Relaxed structures: P63/mmc Ti3SiC2(0001) on P63/mmc Ti(0001)

1 cell of Ti3SiC2(0001) on 1 of Ti(0001), with [2-1-10] along [11-20]; the film is strained by −4.4% and −4.4% in the plane and +2.8% along its normal. The learned potential PET-MAD placed the film on the substrate, for up to three pairs of terminations. DFT then relaxed up to 6 Å on each side of the interface, with the rest of the substrate held and the rest of the film rigid, and the same atoms of each slab alone.

The interface (4 C, 2 Si and 11 Ti atoms), relaxed in r2SCAN+rVV10:
17
Lattice="2.93 0 0 -1.465 2.5375 0 0 0 40.32" pbc="T T F"
Ti 1.456 0.847 6.542
Ti 0 1.69 8.713
Ti 1.465 0.846 11.073
Ti -0.001 1.692 13.382
Ti 1.466 0.846 15.651
Si -1.449 2.529 17.738
Ti 1.472 0.843 19.814
C 0.012 1.686 20.96
Ti -1.452 2.531 22.264
C 1.479 0.839 23.56
Ti 0.014 1.685 24.715
Si -1.45 2.533 26.789
Ti 0.015 1.686 28.863
C 1.479 0.839 30.013
Ti -1.454 2.532 31.312
C 0.013 1.683 32.656
Ti 1.475 0.839 33.776

The strained slab of P63/mmc Ti3SiC2(0001) alone (4 C, 2 Si and 6 Ti atoms), relaxed in r2SCAN+rVV10:
12
Lattice="2.93 0 0 -1.465 2.5375 0 0 0 30.24" pbc="T T F"
Si -1.409 2.509 7.04
Ti 1.474 0.844 9.225
C 0.017 1.686 10.364
Ti -1.449 2.532 11.672
C 1.482 0.84 12.967
Ti 0.017 1.686 14.122
Si -1.447 2.533 16.196
Ti 0.018 1.686 18.27
C 1.482 0.839 19.42
Ti -1.45 2.532 20.719
C 0.016 1.684 22.063
Ti 1.478 0.839 23.183

The interface (4 C, 2 Si and 11 Ti atoms), relaxed in r2SCAN+rVV10:
17
Lattice="2.93 0 0 -1.465 2.5375 0 0 0 40.96" pbc="T T F"
Ti 1.456 0.847 6.622
Ti 0 1.69 8.793
Ti 1.465 0.846 11.153
Ti -0.003 1.677 13.452
Ti 1.46 0.818 15.737
Ti 0.019 1.637 18.197
C 1.489 2.478 19.354
Ti 1.488 0.785 20.655
C 0.023 1.631 21.96
Ti 1.492 2.474 23.106
Si 1.491 0.785 25.18
Ti 1.491 2.476 27.255
C 0.027 1.629 28.41
Ti 1.491 0.783 29.718
C 1.492 2.475 31.027
Ti 0.027 1.63 32.189
Si 1.49 0.785 34.321

The strained slab of P63/mmc Ti3SiC2(0001) alone (4 C, 2 Si and 6 Ti atoms), relaxed in r2SCAN+rVV10:
12
Lattice="2.93 0 0 -1.465 2.5375 0 0 0 30.24" pbc="T T F"
Ti 0.014 1.627 7.094
C 1.482 2.471 8.197
Ti 1.482 0.779 9.53
C 0.016 1.626 10.823
Ti 1.484 2.47 11.97
Si 1.483 0.78 14.044
Ti 1.483 2.471 16.119
C 0.018 1.625 17.273
Ti 1.483 0.779 18.581
C 1.484 2.471 19.891
Ti 0.019 1.625 21.052
Si 1.482 0.781 23.184
